Relaxed structures from a DFT study of an adatom of Hf on free-standing monolayer 2H-MoSe2

They can include metastable forms and reference structures, such as a clean host or a free molecule. Learned potentials proposed many of the starting structures, and made any amorphous part.

A slab (HfMo36Se72, net moment 2 μB), relaxed in r2SCAN+rVV10:
109
Lattice="19.822 0 0 -9.911 17.1663 0 0 0 19" pbc="T T F"
Se -8.264 16.209 6.438
Se -0.002 1.959 6.509
Se -6.563 13.324 6.509
Se 9.877 13.319 6.518
Se 8.213 16.198 6.517
Se 3.309 1.899 6.553
Se 6.609 1.908 6.611
Se 9.91 1.908 6.636
Se 13.21 1.91 6.637
Se 16.51 1.91 6.611
Se -1.657 4.773 6.619
Se 1.659 4.784 6.6
Se 4.959 4.765 6.617
Se 8.26 4.767 6.636
Se 11.561 4.767 6.644
Se 14.864 4.77 6.638
Se -3.305 7.628 6.637
Se 0.001 7.634 6.626
Se 3.309 7.635 6.626
Se 6.611 7.624 6.636
Se 9.912 7.623 6.638
Se 13.215 7.626 6.638
Se -4.954 10.482 6.619
Se -1.647 10.488 6.626
Se 1.656 10.492 6.63
Se 4.958 10.487 6.627
Se 8.268 10.478 6.622
Se 11.561 10.482 6.612
Se -3.286 13.348 6.6
Se 6.595 13.343 6.603
Se 0.008 13.353 6.625
Se 3.302 13.354 6.627
Se -4.96 16.221 6.553
Se -1.653 16.217 6.616
Se 1.649 16.217 6.635
Se 4.949 16.225 6.621
Mo 0.008 0.002 8.075
Mo -8.252 14.312 8.077
Mo -1.633 2.837 8.246
Mo 1.661 2.836 8.214
Mo -6.618 11.472 8.246
Mo -4.972 14.325 8.214
Mo 8.278 14.315 8.214
Mo -6.681 17.123 8.17
Mo 9.9 0 8.288
Mo 13.216 0.002 8.291
Mo 16.544 0.002 8.253
Mo 4.937 2.837 8.251
Mo 8.251 2.855 8.286
Mo 11.56 2.859 8.299
Mo 14.871 2.858 8.289
Mo -3.299 5.716 8.291
Mo 0.004 5.715 8.271
Mo 3.307 5.717 8.271
Mo 6.602 5.712 8.289
Mo 9.909 5.72 8.299
Mo 13.214 5.721 8.299
Mo -4.958 8.589 8.291
Mo -1.649 8.584 8.288
Mo 1.656 8.582 8.285
Mo 4.959 8.583 8.288
Mo 8.263 8.583 8.292
Mo 11.563 8.588 8.29
Mo 0.002 11.447 8.285
Mo 3.311 11.448 8.285
Mo 6.619 11.448 8.273
Mo -3.307 11.451 8.271
Mo 9.927 11.465 8.254
Mo -1.654 14.309 8.271
Mo 1.654 14.308 8.288
Mo 4.965 14.312 8.273
Mo -3.333 17.161 8.251
Se 0.072 1.81 9.863
Se 3.253 1.813 9.881
Se 6.576 1.889 9.922
Se 9.898 1.902 9.95
Se 16.546 1.9 9.92
Se -1.632 4.734 9.925
Se 1.657 4.729 9.904
Se 4.938 4.734 9.929
Se 8.249 4.759 9.95
Se -3.3 7.63 9.946
Se 0.005 7.618 9.938
Se 3.305 7.619 9.939
Se 6.606 7.623 9.946
Se -4.974 10.524 9.925
Se -1.659 10.499 9.938
Se 1.656 10.492 9.941
Se 4.969 10.497 9.939
Se 8.28 10.511 9.928
Se 11.572 10.518 9.921
Se -3.334 13.375 9.904
Se -0.008 13.357 9.939
Se 3.316 13.359 9.939
Se 6.64 13.37 9.906
Se 9.95 13.438 9.903
Se -6.654 13.461 9.863
Se -5.062 16.215 9.881
Se -1.69 16.214 9.928
Se 1.646 16.213 9.946
Se 4.983 16.22 9.927
Se 8.353 16.203 9.902
Se 13.22 1.905 9.952
Se 11.561 4.767 9.957
Se 14.874 4.764 9.951
Se 9.912 7.634 9.952
Se 13.215 7.637 9.951
Hf -8.722 15.949 10.347
Se -7.982 16.365 12.562

A slab (HfMo36Se72, net moment 2 μB), relaxed in HSE06:
109
Lattice="19.6876 0 0 -9.8438 17.05 0 0 0 19" pbc="T T F"
Se -8.207 16.1 6.414
Se -0.002 1.942 6.478
Se 3.287 1.887 6.52
Se -6.522 13.236 6.479
Se 9.811 13.228 6.486
Se -4.926 16.111 6.52
Se 8.158 16.09 6.484
Se 6.564 1.895 6.575
Se 9.843 1.896 6.596
Se 13.12 1.897 6.597
Se 16.398 1.897 6.575
Se -1.646 4.739 6.58
Se 4.925 4.732 6.58
Se 8.204 4.734 6.597
Se 11.483 4.735 6.603
Se 14.763 4.738 6.597
Se 1.647 4.751 6.564
Se -3.283 7.577 6.596
Se 0.001 7.582 6.586
Se 3.287 7.582 6.586
Se 6.566 7.572 6.596
Se 9.844 7.572 6.597
Se 13.125 7.575 6.597
Se -4.921 10.413 6.58
Se -1.636 10.418 6.586
Se 1.644 10.421 6.59
Se 4.924 10.416 6.587
Se 8.212 10.409 6.585
Se 11.482 10.411 6.576
Se -3.265 13.259 6.563
Se 0.007 13.263 6.586
Se 3.28 13.264 6.587
Se 6.55 13.254 6.566
Se -1.642 16.107 6.579
Se 1.637 16.108 6.595
Se 4.916 16.115 6.584
Mo 0.006 0 8.042
Mo -8.199 14.215 8.044
Mo -6.63 17.011 8.132
Mo 9.834 0 8.242
Mo 13.126 0.003 8.245
Mo 16.429 0.004 8.212
Mo -1.624 2.819 8.204
Mo 1.649 2.819 8.174
Mo 4.905 2.819 8.21
Mo 8.196 2.837 8.241
Mo 14.769 2.84 8.242
Mo -3.278 5.678 8.243
Mo 0.004 5.677 8.225
Mo 3.284 5.679 8.226
Mo 6.558 5.674 8.243
Mo -4.924 8.53 8.243
Mo -1.639 8.526 8.24
Mo 1.644 8.524 8.237
Mo 4.925 8.525 8.241
Mo 8.207 8.525 8.245
Mo 11.485 8.529 8.243
Mo -6.573 11.391 8.203
Mo -3.285 11.372 8.225
Mo 0.001 11.369 8.237
Mo 3.288 11.37 8.238
Mo 6.573 11.37 8.228
Mo 9.86 11.385 8.213
Mo -4.937 14.226 8.174
Mo -1.643 14.212 8.225
Mo 1.643 14.211 8.241
Mo 4.93 14.215 8.227
Mo 8.22 14.218 8.172
Mo -3.309 17.046 8.209
Mo 11.482 2.84 8.251
Mo 9.842 5.682 8.251
Mo 13.125 5.683 8.251
Se 0.068 1.806 9.818
Se 3.233 1.808 9.836
Se -6.604 13.363 9.818
Se -5.02 16.103 9.836
Se 6.535 1.878 9.872
Se 9.832 1.89 9.896
Se 13.129 1.893 9.898
Se 16.431 1.891 9.87
Se -1.623 4.706 9.873
Se 1.645 4.701 9.854
Se 4.905 4.705 9.877
Se 8.194 4.728 9.896
Se 11.483 4.735 9.902
Se 14.772 4.733 9.896
Se -3.279 7.579 9.891
Se 0.004 7.568 9.884
Se 3.282 7.568 9.885
Se 6.561 7.572 9.892
Se 9.845 7.582 9.898
Se 13.126 7.585 9.896
Se -4.939 10.45 9.873
Se -1.647 10.427 9.883
Se 1.644 10.421 9.886
Se 4.933 10.425 9.886
Se 8.221 10.437 9.876
Se 11.494 10.442 9.87
Se -3.309 13.282 9.853
Se -0.007 13.266 9.885
Se 3.292 13.267 9.885
Se 6.592 13.278 9.855
Se 9.878 13.345 9.852
Se -1.676 16.104 9.876
Se 1.635 16.104 9.892
Se 4.946 16.109 9.875
Se 8.291 16.091 9.851
Hf -8.636 15.857 10.351
Se -7.963 16.227 12.586

A slab (HfMo36Se72, charge +2), relaxed in HSE06:
109
Lattice="19.6876 0 0 -9.8438 17.05 0 0 0 19" pbc="T T F"
Se 3.287 1.897 7.327
Se 6.583 1.905 7.28
Se 9.875 1.907 7.296
Se 1.643 4.736 7.323
Se 4.942 4.747 7.28
Se 11.509 4.742 7.328
Se 8.232 4.752 7.285
Se -3.298 7.557 7.343
Se -0.016 7.558 7.314
Se 3.287 7.588 7.279
Se 6.589 7.598 7.296
Se 9.861 7.595 7.327
Se 13.122 7.575 7.349
Se -4.948 10.415 7.344
Se -1.658 10.409 7.307
Se 1.641 10.421 7.295
Se 4.937 10.437 7.316
Se -3.306 13.258 7.315
Se 0.002 13.26 7.295
Se 3.309 13.277 7.348
Se -4.921 16.105 7.323
Se -1.629 16.103 7.28
Se 1.664 16.107 7.317
Se -0.025 1.933 7.436
Se 13.166 1.906 7.378
Se -1.669 4.693 7.403
Se 14.776 4.698 7.393
Se 8.234 10.448 7.377
Se 11.457 10.446 7.393
Se -6.613 13.258 7.403
Se -8.183 16.062 7.436
Se 16.421 1.8 7.541
Se 6.614 13.309 7.501
Se 9.77 13.32 7.54
Se 4.99 16.124 7.502
Se 8.235 16.12 7.721
Mo 6.592 0.011 8.94
Mo 9.84 0.004 8.943
Mo 4.953 2.859 8.945
Mo 8.219 2.854 8.934
Mo 3.306 5.703 8.939
Mo 6.581 5.691 8.933
Mo 1.641 8.521 8.941
Mo 4.924 8.52 8.942
Mo -0.008 11.362 8.945
Mo -1.644 14.211 8.942
Mo 3.342 0.027 9.013
Mo 13.079 0.013 9.026
Mo 1.695 2.881 9.012
Mo 11.485 2.851 8.985
Mo 0.008 5.684 8.994
Mo 9.853 5.688 8.964
Mo 13.124 5.684 9.007
Mo 16.398 5.692 9.032
Mo -1.645 8.522 8.97
Mo 8.212 8.52 8.984
Mo 11.485 8.523 9.007
Mo 14.763 8.523 8.997
Mo 6.551 11.319 9.025
Mo -3.286 11.364 8.97
Mo 3.27 11.357 8.968
Mo 13.129 11.354 9.032
Mo -4.918 14.215 8.994
Mo 1.627 14.203 8.968
Mo 0.177 0.102 9.128
Mo 14.758 2.839 9.096
Mo 18.03 2.864 9.123
Mo 9.838 11.36 9.095
Mo 4.876 14.182 9.092
Mo 11.495 14.182 9.123
Mo 8.151 14.191 9.301
Mo 6.523 17.012 9.302
Se 3.367 1.944 10.633
Se 6.599 1.91 10.589
Se 9.826 1.896 10.602
Se 8.205 4.737 10.595
Se 11.465 4.742 10.638
Se 1.704 4.811 10.629
Se 4.954 4.76 10.588
Se 0.013 7.599 10.617
Se 3.289 7.587 10.593
Se 6.555 7.562 10.602
Se 9.839 7.558 10.638
Se -1.634 10.423 10.612
Se 1.621 10.404 10.6
Se 4.876 10.363 10.629
Se -3.257 13.262 10.618
Se -0.023 13.251 10.6
Se -4.826 16.119 10.629
Se -1.629 16.104 10.593
Se 1.569 16.091 10.63
Se 13.061 1.907 10.69
Se -1.638 4.823 10.698
Se 14.744 4.775 10.695
Se -3.276 7.607 10.653
Se 13.126 7.578 10.655
Se -4.894 10.409 10.653
Se 8.182 10.357 10.689
Se 11.508 10.381 10.695
Se -6.487 13.22 10.698
Se 3.195 13.211 10.665
Se 16.37 1.955 10.823
Se 0.07 2.118 10.77
Se 6.422 13.079 10.756
Se 9.878 13.198 10.822
Se -7.977 16.052 10.771
Se 4.695 16.071 10.757
Se 7.451 15.665 11.414
Hf 9.506 16.858 11.721

A slab (HfMo36Se72), relaxed in HSE06:
109
Lattice="19.6876 0 0 -9.8438 17.05 0 0 0 19" pbc="T T F"
Se 3.286 7.605 7.347
Se -1.614 16.093 7.347
Se 6.544 1.888 7.356
Se 9.855 1.9 7.362
Se 13.154 1.905 7.437
Se 4.908 4.723 7.356
Se 8.204 4.736 7.357
Se 11.492 4.737 7.39
Se 14.766 4.713 7.45
Se 1.627 4.788 7.373
Se -3.296 7.573 7.404
Se -0.015 7.589 7.378
Se 6.573 7.584 7.362
Se 9.849 7.583 7.39
Se 13.118 7.573 7.409
Se -4.933 10.409 7.404
Se -1.642 10.418 7.369
Se 1.654 10.437 7.358
Se 4.945 10.448 7.378
Se 8.227 10.438 7.437
Se 11.465 10.431 7.45
Se -3.279 13.242 7.378
Se 0.022 13.263 7.358
Se 3.331 13.29 7.413
Se -4.884 16.065 7.374
Se 1.678 16.108 7.378
Se 3.213 1.855 7.455
Se -0.079 2.023 7.481
Se -1.679 4.734 7.475
Se -6.584 13.229 7.475
Se 6.635 13.324 7.546
Se -8.131 15.97 7.481
Se 5.012 16.134 7.546
Se 16.419 1.838 7.594
Se 9.801 13.299 7.594
Se 8.402 16.217 7.914
Mo 4.917 2.839 9.018
Mo 8.194 2.836 9.001
Mo 11.469 2.847 9.043
Mo 3.291 5.725 9.006
Mo 6.554 5.678 9.001
Mo 9.836 5.678 9.026
Mo -1.643 8.542 9.034
Mo 1.643 8.545 9.007
Mo 4.924 8.534 9.006
Mo 8.2 8.509 9.043
Mo -3.268 11.356 9.034
Mo 0.008 11.371 9.009
Mo 3.284 11.369 9.029
Mo -1.622 14.2 9.008
Mo 1.644 14.209 9.029
Mo -3.24 17.037 9.007
Mo 0.009 17.047 9.006
Mo 13.094 0.008 9.084
Mo 0.527 0.305 9.138
Mo 14.74 2.855 9.147
Mo 1.586 2.987 9.088
Mo 0.002 5.733 9.064
Mo 13.111 5.685 9.064
Mo 16.383 5.719 9.094
Mo 11.479 8.511 9.064
Mo 14.764 8.524 9.056
Mo 6.554 11.335 9.084
Mo 9.843 11.337 9.147
Mo 13.145 11.328 9.094
Mo -4.877 14.185 9.064
Mo 4.906 14.199 9.146
Mo -6.464 16.929 9.089
Mo 17.988 2.92 9.2
Mo 11.522 14.117 9.2
Mo 16.353 0.013 9.33
Mo 8.188 14.155 9.33
Se 3.272 1.889 10.649
Se 6.563 1.892 10.654
Se 9.814 1.888 10.663
Se 13.054 1.905 10.74
Se 4.92 4.738 10.654
Se 8.183 4.724 10.655
Se 11.453 4.736 10.694
Se 1.688 4.875 10.717
Se 9.828 7.55 10.694
Se -3.279 7.624 10.715
Se 0.012 7.635 10.687
Se 3.291 7.609 10.657
Se 6.543 7.555 10.662
Se 13.12 7.575 10.711
Se -4.881 10.398 10.715
Se -1.619 10.432 10.678
Se 1.637 10.423 10.665
Se 4.89 10.381 10.69
Se 8.177 10.352 10.74
Se -3.226 13.242 10.687
Se 3.226 13.229 10.719
Se 0.002 13.256 10.665
Se -4.778 16.073 10.717
Se -1.609 16.095 10.657
Se 1.592 16.093 10.691
Se 14.73 4.784 10.751
Se -1.658 4.875 10.769
Se 11.508 10.364 10.751
Se 6.456 13.109 10.816
Se -6.451 13.176 10.769
Se 4.737 16.086 10.816
Se 16.334 1.973 10.874
Se 0.018 2.267 10.948
Se 9.876 13.158 10.874
Se -7.872 15.932 10.948
Se 7.587 15.746 11.361
Hf 9.656 16.941 11.653

A slab (HfMo36Se72, net moment 2 μB), relaxed in HSE06:
109
Lattice="19.6876 0 0 -9.8438 17.05 0 0 0 19" pbc="T T F"
Se 3.285 1.896 6.947
Se 6.56 1.895 6.935
Se 9.844 1.894 6.925
Se 13.128 1.895 6.934
Se 16.404 1.896 6.946
Se -1.64 4.725 6.949
Se 1.641 4.724 6.949
Se 4.921 4.733 6.934
Se 8.203 4.736 6.923
Se 11.485 4.736 6.923
Se 14.767 4.733 6.934
Se -3.28 7.576 6.928
Se 0 7.569 6.935
Se 3.281 7.576 6.928
Se 6.563 7.578 6.925
Se 9.844 7.578 6.923
Se 13.125 7.578 6.925
Se -4.923 10.421 6.929
Se -1.641 10.419 6.928
Se 1.642 10.419 6.928
Se 4.923 10.421 6.928
Se 8.205 10.421 6.935
Se 11.483 10.421 6.935
Se -3.289 13.266 6.936
Se 0 13.262 6.928
Se 3.289 13.265 6.935
Se 6.573 13.267 6.95
Se 9.844 13.257 6.947
Se -1.642 16.102 6.929
Se 1.643 16.102 6.928
Se 4.932 16.108 6.95
Se 0.001 1.871 6.999
Se -6.572 13.267 6.951
Se -8.224 16.115 7.001
Se -4.932 16.108 6.95
Se 8.224 16.114 7
Mo 3.3 0.034 8.613
Mo 6.57 0.001 8.586
Mo 9.844 0 8.576
Mo 13.118 0.001 8.585
Mo 16.388 0.033 8.613
Mo 1.68 2.841 8.613
Mo 4.928 2.845 8.593
Mo 8.207 2.844 8.576
Mo 11.481 2.844 8.576
Mo 14.761 2.845 8.593
Mo 18.009 2.841 8.613
Mo -3.286 5.689 8.585
Mo 0 5.682 8.596
Mo 3.286 5.689 8.585
Mo 6.566 5.685 8.576
Mo 9.844 5.683 8.572
Mo 13.122 5.685 8.576
Mo -4.922 8.525 8.577
Mo -1.641 8.525 8.579
Mo 1.641 8.525 8.579
Mo 4.922 8.525 8.576
Mo 8.204 8.521 8.576
Mo 11.484 8.521 8.577
Mo -6.559 11.36 8.586
Mo -3.281 11.366 8.58
Mo 0 11.367 8.576
Mo 3.281 11.366 8.579
Mo 6.56 11.36 8.585
Mo 9.844 11.36 8.594
Mo -4.923 14.209 8.598
Mo -1.64 14.208 8.58
Mo 1.64 14.208 8.579
Mo 4.923 14.209 8.597
Mo 8.224 14.174 8.613
Mo 11.464 14.175 8.614
Mo -0.001 0.002 8.679
Se 6.577 1.898 10.234
Se 9.844 1.896 10.226
Se 13.111 1.898 10.234
Se 4.932 4.747 10.234
Se 8.207 4.738 10.225
Se 11.481 4.738 10.225
Se 14.756 4.747 10.234
Se -1.654 4.756 10.246
Se 1.654 4.756 10.246
Se -3.284 7.585 10.231
Se 0 7.585 10.234
Se 3.284 7.585 10.231
Se 6.564 7.577 10.226
Se 9.844 7.573 10.225
Se 13.124 7.577 10.226
Se -4.917 10.413 10.231
Se -1.639 10.42 10.228
Se 1.639 10.42 10.228
Se 4.917 10.413 10.231
Se 8.199 10.405 10.234
Se 11.489 10.405 10.234
Se -6.552 13.239 10.247
Se 6.552 13.239 10.246
Se -3.274 13.257 10.235
Se 0 13.259 10.228
Se 3.275 13.257 10.234
Se -4.898 16.105 10.247
Se -1.633 16.102 10.231
Se 1.634 16.101 10.231
Se 4.898 16.105 10.246
Se 3.313 1.913 10.278
Se 16.376 1.912 10.277
Se 0 1.953 10.312
Se 9.844 13.225 10.278
Se -8.153 16.074 10.313
Se 8.153 16.074 10.312
Hf -0.001 0.001 12.077

A slab (HfMo36Se72, charge +2), relaxed in rev-vdW-DF2:
109
Lattice="19.8217 0 0 -9.9108 17.1661 0 0 0 19" pbc="T T F"
Se 3.306 1.909 7.314
Se 6.623 1.917 7.267
Se 9.937 1.919 7.281
Se 1.652 4.765 7.309
Se 4.972 4.776 7.267
Se 8.284 4.782 7.27
Se 11.582 4.773 7.311
Se -3.323 7.607 7.328
Se -0.017 7.607 7.301
Se 3.307 7.635 7.266
Se 6.631 7.646 7.281
Se 9.925 7.644 7.311
Se 13.208 7.625 7.332
Se -4.984 10.484 7.328
Se -1.672 10.478 7.293
Se 1.649 10.489 7.282
Se 4.967 10.505 7.301
Se -3.33 13.346 7.3
Se -0.001 13.349 7.281
Se 3.327 13.364 7.333
Se -4.957 16.214 7.308
Se -1.645 16.212 7.266
Se 1.671 16.214 7.301
Se -0.027 1.942 7.418
Se 13.251 1.918 7.359
Se -1.681 4.726 7.386
Se 14.873 4.729 7.375
Se 8.287 10.516 7.36
Se 11.532 10.515 7.375
Se -6.657 13.346 7.385
Se -8.242 16.171 7.417
Se 16.533 1.812 7.52
Se 6.654 13.396 7.482
Se 9.836 13.411 7.52
Se 5.018 16.23 7.482
Se 8.293 16.232 7.703
Mo 6.633 0.012 8.949
Mo 9.904 0.004 8.95
Mo 8.272 2.872 8.942
Mo 3.327 5.738 8.95
Mo 6.623 5.727 8.943
Mo 3.358 0.025 9.02
Mo 13.163 0.014 9.029
Mo 1.701 2.895 9.02
Mo 4.983 2.877 8.956
Mo 11.56 2.87 8.99
Mo 0.005 5.719 9.002
Mo 9.917 5.725 8.971
Mo 13.209 5.721 9.013
Mo 16.505 5.728 9.037
Mo -1.66 8.577 8.979
Mo 1.65 8.576 8.951
Mo 4.956 8.574 8.95
Mo 8.266 8.576 8.991
Mo 11.56 8.579 9.013
Mo 14.86 8.579 9.003
Mo -3.312 11.439 8.978
Mo -0.011 11.437 8.954
Mo 3.29 11.432 8.976
Mo 6.594 11.393 9.03
Mo 13.214 11.429 9.037
Mo -4.954 14.31 9.001
Mo -1.658 14.307 8.95
Mo 1.635 14.299 8.976
Mo 0.181 0.103 9.135
Mo 14.856 2.856 9.098
Mo 18.152 2.882 9.126
Mo 9.902 11.437 9.099
Mo 4.907 14.277 9.097
Mo 11.573 14.279 9.125
Mo 8.205 14.289 9.301
Mo 6.566 17.127 9.301
Se 6.641 1.922 10.621
Se 9.891 1.908 10.632
Se 4.985 4.79 10.622
Se 8.259 4.768 10.626
Se 0.01 7.647 10.649
Se 3.309 7.636 10.625
Se 6.598 7.612 10.633
Se -1.649 10.491 10.642
Se 1.629 10.473 10.632
Se -0.026 13.34 10.631
Se -3.283 13.351 10.648
Se -1.643 16.213 10.624
Se 13.15 1.919 10.716
Se 3.383 1.952 10.665
Se 1.712 4.839 10.661
Se 11.541 4.772 10.667
Se 14.842 4.803 10.722
Se -1.654 4.854 10.727
Se 9.904 7.608 10.668
Se 13.211 7.627 10.684
Se -3.303 7.656 10.682
Se 4.908 10.432 10.66
Se 8.237 10.428 10.717
Se -4.932 10.477 10.682
Se 11.582 10.451 10.722
Se -6.534 13.306 10.726
Se 3.215 13.3 10.695
Se -4.863 16.228 10.66
Se 1.577 16.2 10.66
Se 16.483 1.963 10.847
Se 0.062 2.137 10.805
Se 6.464 13.167 10.783
Se 9.942 13.293 10.847
Se -8.027 16.15 10.805
Se 4.724 16.181 10.783
Se 7.505 15.776 11.426
Hf 9.577 16.972 11.734

A slab (HfMo36Se72, charge +1, net moment 3 μB), relaxed in rev-vdW-DF2:
109
Lattice="19.8217 0 0 -9.9108 17.1661 0 0 0 19" pbc="T T F"
Se 6.606 1.91 6.95
Se 9.911 1.909 6.941
Se 8.26 4.769 6.939
Se 11.562 4.768 6.939
Se -3.304 7.627 6.946
Se 3.305 7.627 6.946
Se 6.609 7.628 6.941
Se 9.911 7.628 6.939
Se 13.213 7.628 6.942
Se -4.957 10.49 6.945
Se -1.653 10.489 6.946
Se 1.653 10.489 6.946
Se 4.958 10.49 6.946
Se 0 13.352 6.945
Se -1.653 16.214 6.945
Se 1.654 16.214 6.945
Se 0 1.893 7.011
Se 3.307 1.909 6.961
Se 13.217 1.91 6.95
Se 16.515 1.909 6.962
Se -1.654 4.759 6.964
Se 1.654 4.76 6.964
Se 4.957 4.765 6.95
Se 14.865 4.765 6.951
Se 0 7.618 6.954
Se 8.263 10.49 6.95
Se 11.56 10.49 6.95
Se 9.911 13.347 6.961
Se -6.615 13.353 6.963
Se -3.312 13.356 6.953
Se 3.313 13.356 6.953
Se 6.616 13.353 6.963
Se -8.271 16.219 7.01
Se -4.961 16.218 6.962
Se 4.962 16.218 6.963
Se 8.271 16.219 7.011
Mo 6.614 0.004 8.625
Mo 9.911 0.003 8.616
Mo 13.208 0.004 8.625
Mo 4.961 2.864 8.633
Mo 8.262 2.864 8.616
Mo 11.56 2.864 8.616
Mo 14.861 2.864 8.634
Mo 0 5.714 8.635
Mo 3.311 5.725 8.626
Mo 6.612 5.722 8.617
Mo 9.911 5.722 8.613
Mo 13.21 5.722 8.617
Mo 16.511 5.725 8.626
Mo -1.654 8.581 8.621
Mo 1.654 8.581 8.621
Mo 4.958 8.581 8.617
Mo 8.261 8.578 8.617
Mo 11.561 8.578 8.617
Mo 14.864 8.581 8.617
Mo -3.306 11.443 8.62
Mo 0 11.443 8.618
Mo 3.306 11.442 8.62
Mo 6.608 11.436 8.625
Mo 9.911 11.437 8.633
Mo 13.214 11.436 8.625
Mo -4.961 14.308 8.634
Mo -1.652 14.307 8.619
Mo 1.652 14.307 8.62
Mo 4.962 14.308 8.634
Mo 0 -0.001 8.696
Mo 3.319 0.025 8.651
Mo 16.503 0.025 8.651
Mo 1.682 2.861 8.651
Mo 18.14 2.861 8.652
Mo 8.274 14.279 8.651
Mo 11.549 14.279 8.651
Se 3.332 1.923 10.333
Se 6.623 1.912 10.298
Se 9.911 1.91 10.29
Se 13.199 1.912 10.298
Se 16.491 1.923 10.334
Se -1.667 4.79 10.31
Se 1.668 4.79 10.31
Se 4.968 4.778 10.298
Se 8.264 4.77 10.289
Se 11.558 4.77 10.29
Se 14.854 4.778 10.299
Se -3.308 7.635 10.295
Se 0 7.634 10.297
Se 3.309 7.635 10.295
Se 6.61 7.627 10.29
Se 9.911 7.624 10.29
Se 13.212 7.627 10.29
Se -4.952 10.483 10.294
Se -1.651 10.491 10.292
Se 1.651 10.491 10.292
Se 4.952 10.483 10.294
Se 8.257 10.474 10.298
Se 11.566 10.474 10.298
Se -6.595 13.326 10.309
Se -3.299 13.349 10.296
Se 3.3 13.349 10.296
Se 6.596 13.326 10.309
Se 9.911 13.32 10.333
Se 0 13.35 10.291
Se -4.928 16.215 10.309
Se -1.644 16.213 10.293
Se 1.644 16.213 10.294
Se 4.928 16.215 10.309
Se 0.001 1.966 10.357
Se -8.207 16.182 10.355
Se 8.207 16.182 10.356
Hf -9.91 17.164 12.061

A slab (HfMo36Se72, net moment 2 μB), relaxed in rev-vdW-DF2:
109
Lattice="19.8217 0 0 -9.9108 17.1661 0 0 0 19" pbc="T T F"
Se 6.62 1.913 7.248
Se 4.966 4.777 7.249
Se 3.305 7.647 7.248
Se -1.636 16.205 7.247
Se 3.304 1.908 7.284
Se 9.94 1.917 7.266
Se 13.257 1.918 7.344
Se 1.646 4.781 7.287
Se 8.284 4.783 7.256
Se 11.587 4.775 7.299
Se -3.315 7.613 7.319
Se -0.016 7.618 7.288
Se 9.928 7.648 7.299
Se 13.215 7.63 7.321
Se 6.63 7.65 7.267
Se -4.975 10.489 7.318
Se -1.665 10.482 7.283
Se 1.651 10.495 7.269
Se 4.967 10.51 7.284
Se 8.289 10.522 7.344
Se -3.32 13.342 7.287
Se 0.004 13.348 7.268
Se 3.33 13.367 7.318
Se -4.946 16.201 7.285
Se 1.675 16.213 7.284
Se -0.029 1.951 7.39
Se -1.672 4.735 7.37
Se 14.881 4.736 7.361
Se 11.542 10.52 7.36
Se -6.646 13.35 7.369
Se 6.652 13.398 7.449
Se -8.235 16.165 7.389
Se 5.018 16.228 7.449
Se 16.544 1.828 7.497
Se 9.855 13.414 7.497
Se 8.343 16.262 7.732
Mo 6.643 0.004 8.924
Mo 9.909 0 8.932
Mo 4.977 2.874 8.93
Mo 8.271 2.87 8.922
Mo 6.621 5.728 8.922
Mo 3.325 5.751 8.925
Mo 1.653 8.585 8.937
Mo 4.954 8.581 8.933
Mo -0.005 11.441 8.943
Mo -1.65 14.305 8.936
Mo 3.364 0.016 8.979
Mo 13.17 0.007 9.008
Mo 1.695 2.905 8.98
Mo 11.564 2.869 8.973
Mo -3.309 5.734 9.024
Mo 0.006 5.735 8.987
Mo 9.918 5.727 8.955
Mo 13.215 5.725 8.997
Mo -4.955 8.583 8.991
Mo -1.653 8.587 8.968
Mo 8.266 8.581 8.973
Mo 11.566 8.583 8.997
Mo -6.599 11.433 9.023
Mo -3.301 11.441 8.968
Mo 3.292 11.436 8.96
Mo 6.591 11.402 9.008
Mo -4.94 14.303 8.985
Mo 1.639 14.299 8.96
Mo 0.27 0.154 9.129
Mo -1.665 2.898 9.114
Mo 14.863 2.861 9.077
Mo 9.909 11.442 9.076
Mo -8.233 14.276 9.113
Mo 4.914 14.281 9.075
Mo 8.21 14.26 9.256
Mo 6.542 17.147 9.255
Se 3.369 1.944 10.644
Se 6.63 1.917 10.593
Se 9.892 1.907 10.611
Se 1.712 4.833 10.632
Se 4.976 4.783 10.594
Se 8.256 4.766 10.604
Se 11.545 4.772 10.647
Se 3.31 7.638 10.607
Se 6.598 7.614 10.611
Se 9.905 7.613 10.647
Se 0.016 7.654 10.636
Se 4.913 10.44 10.641
Se -1.642 10.496 10.634
Se 1.636 10.478 10.618
Se -0.018 13.344 10.617
Se -3.274 13.353 10.635
Se -4.868 16.232 10.631
Se -1.64 16.213 10.606
Se 1.586 16.201 10.64
Se 13.16 1.915 10.693
Se 14.849 4.802 10.705
Se -1.646 4.858 10.715
Se 13.216 7.631 10.668
Se -3.296 7.659 10.668
Se 8.239 10.44 10.693
Se -4.926 10.482 10.668
Se 11.583 10.459 10.704
Se -6.526 13.311 10.714
Se 3.226 13.307 10.674
Se 16.492 1.958 10.821
Se 0.067 2.16 10.832
Se 6.477 13.182 10.763
Se 9.942 13.305 10.821
Se -8.003 16.143 10.831
Se 4.742 16.185 10.763
Se 7.548 15.803 11.375
Hf 9.613 16.991 11.753
